Relaxed structures: I41/amd Sn(110) on C2/m TaSb2(20-1)

8 cells of Sn(110) on 4 of TaSb2(20-1), with [1-1-1] along [1-32]; the film is strained by +2.8% and −1.7% in the plane and −0.4% along its normal. The learned potential PET-MAD placed the film on the substrate, for up to three pairs of terminations. DFT then relaxed up to 6 Å on each side of the interface, with the rest of the substrate held and the rest of the film rigid, and the same atoms of each slab alone.

The interface (Sb48Sn48Ta24), relaxed in r2SCAN+rVV10:
120
Lattice="-5.5078 7.2341 0 -9.1796 -7.2341 0 0 0 40.32" pbc="T T F"
Sb -12.857 -0.728 7.348
Sb -9.185 -0.728 7.348
Sb -5.513 -0.728 7.348
Sb -1.842 -0.728 7.348
Sb -9.184 -4.779 7.597
Sb -11.02 2.455 7.597
Sb -7.348 2.455 7.597
Sb -3.676 2.455 7.597
Ta -11.022 -2.673 8.463
Ta -7.35 -2.673 8.463
Ta -3.678 -2.673 8.463
Ta -5.514 4.561 8.463
Ta -9.183 -7.077 9.526
Ta -11.019 0.157 9.526
Ta -7.347 0.157 9.526
Ta -3.675 0.157 9.526
Sb -7.349 -4.996 10.072
Sb -9.185 2.238 10.072
Sb -5.513 2.238 10.072
Sb -1.841 2.238 10.072
Sb -12.854 -1.884 10.497
Sb -9.182 -1.884 10.497
Sb -5.51 -1.884 10.497
Sb -7.346 5.35 10.497
Sb -11.016 -0.027 12.439
Sb -7.344 -0.027 12.439
Sb -3.672 -0.027 12.439
Sb -5.508 7.207 12.439
Sb -11.016 -4.155 12.761
Sb -7.344 -4.155 12.761
Sb -9.18 3.079 12.761
Sb -5.508 3.079 12.761
Ta -12.851 -2.077 13.399
Ta -9.18 -2.077 13.399
Ta -5.508 -2.077 13.399
Ta -7.344 5.157 13.399
Ta -12.851 0.802 14.546
Ta -9.18 0.802 14.546
Ta -5.508 0.802 14.546
Ta -1.836 0.802 14.546
Sb -9.18 -4.354 15.183
Sb -11.016 2.88 15.183
Sb -7.344 2.88 15.183
Sb -3.672 2.88 15.183
Sb -11.016 -1.248 15.505
Sb -7.344 -1.248 15.505
Sb -3.672 -1.248 15.505
Sb -5.508 5.986 15.505
Sb -12.864 0.606 17.495
Sb -9.191 0.612 17.472
Sb -5.518 0.629 17.483
Sb -1.837 0.626 17.51
Sb -9.187 -3.533 17.875
Sb -5.483 -3.516 17.867
Sb -7.346 3.717 17.901
Sb -3.683 3.714 17.9
Ta -11.023 -1.444 18.434
Ta -7.356 -1.441 18.434
Ta -3.674 -1.419 18.464
Ta -5.521 5.804 18.475
Ta -9.145 -5.8 19.634
Ta -11.017 1.425 19.558
Ta -7.388 1.435 19.556
Ta -3.689 1.463 19.607
Sb -7.344 -3.706 20.344
Sb -10.985 -3.759 20.429
Sb -9.258 3.503 20.416
Sb -5.572 3.48 20.449
Sb -9.189 -0.624 20.504
Sb -5.531 -0.541 20.467
Sb -1.845 -0.54 20.53
Sb -12.819 -0.644 20.554
Sn -10.748 1.419 22.523
Sn -7.688 2.021 22.488
Sn -8.853 -5.909 22.636
Sn -3.752 1.93 22.553
Sn -10.921 -1.909 22.809
Sn -7.011 5.197 23.034
Sn -7.281 -3.228 23.192
Sn -5.636 -0.429 23.321
Sn -4.418 4.332 24.319
Sn -1.889 0.747 24.61
Sn -12.543 -0.012 24.797
Sn -9.744 -3.711 24.948
Sn -8.179 -0.756 24.931
Sn -3.743 -1.878 24.999
Sn -10.8 2.843 25.097
Sn -6.397 2.208 25.187
Sn -4.248 0.807 26.745
Sn -7.675 -4.52 26.898
Sn -10.585 -0.897 26.945
Sn -0.101 0.003 26.901
Sn -8.827 1.734 26.942
Sn -2.986 3.647 26.907
Sn -6.218 -1.749 26.98
Sn -7.2 4.584 27.002
Sn -10.431 -5.177 28.956
Sn -4.464 -3.368 28.956
Sn -8.825 -2.464 28.956
Sn -13.185 -1.56 28.956
Sn -2.858 -0.656 28.956
Sn -7.218 0.249 28.956
Sn -11.578 1.153 28.956
Sn -5.612 2.961 28.956
Sn -8.255 -5.632 31.096
Sn -6.649 -2.919 31.096
Sn -11.009 -2.015 31.096
Sn -5.042 -0.206 31.096
Sn -9.403 0.698 31.096
Sn -3.436 2.506 31.096
Sn -7.796 3.411 31.096
Sn -6.19 6.124 31.096
Sn -9.621 -3.817 33.037
Sn -3.655 -2.008 33.037
Sn -8.015 -1.104 33.037
Sn -12.375 -0.2 33.037
Sn -2.048 0.704 33.037
Sn -6.409 1.609 33.037
Sn -10.769 2.513 33.037
Sn -4.802 4.321 33.037

The strained slab of I41/amd Sn(110) alone (Sn48), relaxed in r2SCAN+rVV10:
48
Lattice="-5.5078 7.2341 0 -9.1796 -7.2341 0 0 0 24" pbc="T T F"
Sn -7.62 -5.114 6.915
Sn -6.013 -2.401 6.918
Sn -10.375 -1.497 6.913
Sn -4.407 0.31 6.917
Sn -8.766 1.215 6.916
Sn -2.799 3.024 6.914
Sn -7.159 3.928 6.915
Sn -5.552 6.64 6.917
Sn -9.503 -3.769 8.804
Sn -3.534 -1.962 8.806
Sn -7.899 -1.057 8.804
Sn -12.257 -0.153 8.805
Sn -1.93 0.752 8.803
Sn -6.29 1.655 8.805
Sn -10.65 2.56 8.804
Sn -4.683 4.367 8.806
Sn -8.733 -6.615 10.967
Sn -7.126 -3.903 10.967
Sn -11.486 -2.997 10.967
Sn -5.521 -1.19 10.967
Sn -9.88 -0.284 10.968
Sn -3.912 1.524 10.968
Sn -8.273 2.428 10.968
Sn -6.667 5.141 10.968
Sn -10.416 -5.09 13.008
Sn -4.45 -3.281 13.008
Sn -8.81 -2.377 13.008
Sn -13.17 -1.473 13.008
Sn -2.843 -0.568 13.008
Sn -7.204 0.336 13.008
Sn -11.564 1.24 13.008
Sn -5.597 3.049 13.008
Sn -8.241 -5.545 15.148
Sn -6.634 -2.832 15.148
Sn -10.995 -1.927 15.148
Sn -5.028 -0.119 15.148
Sn -9.388 0.785 15.148
Sn -3.421 2.594 15.148
Sn -7.782 3.498 15.148
Sn -6.175 6.211 15.148
Sn -9.607 -3.73 17.088
Sn -3.64 -1.921 17.088
Sn -8 -1.017 17.088
Sn -12.361 -0.113 17.088
Sn -2.034 0.792 17.088
Sn -6.394 1.696 17.088
Sn -10.754 2.6 17.088
Sn -4.787 4.409 17.088
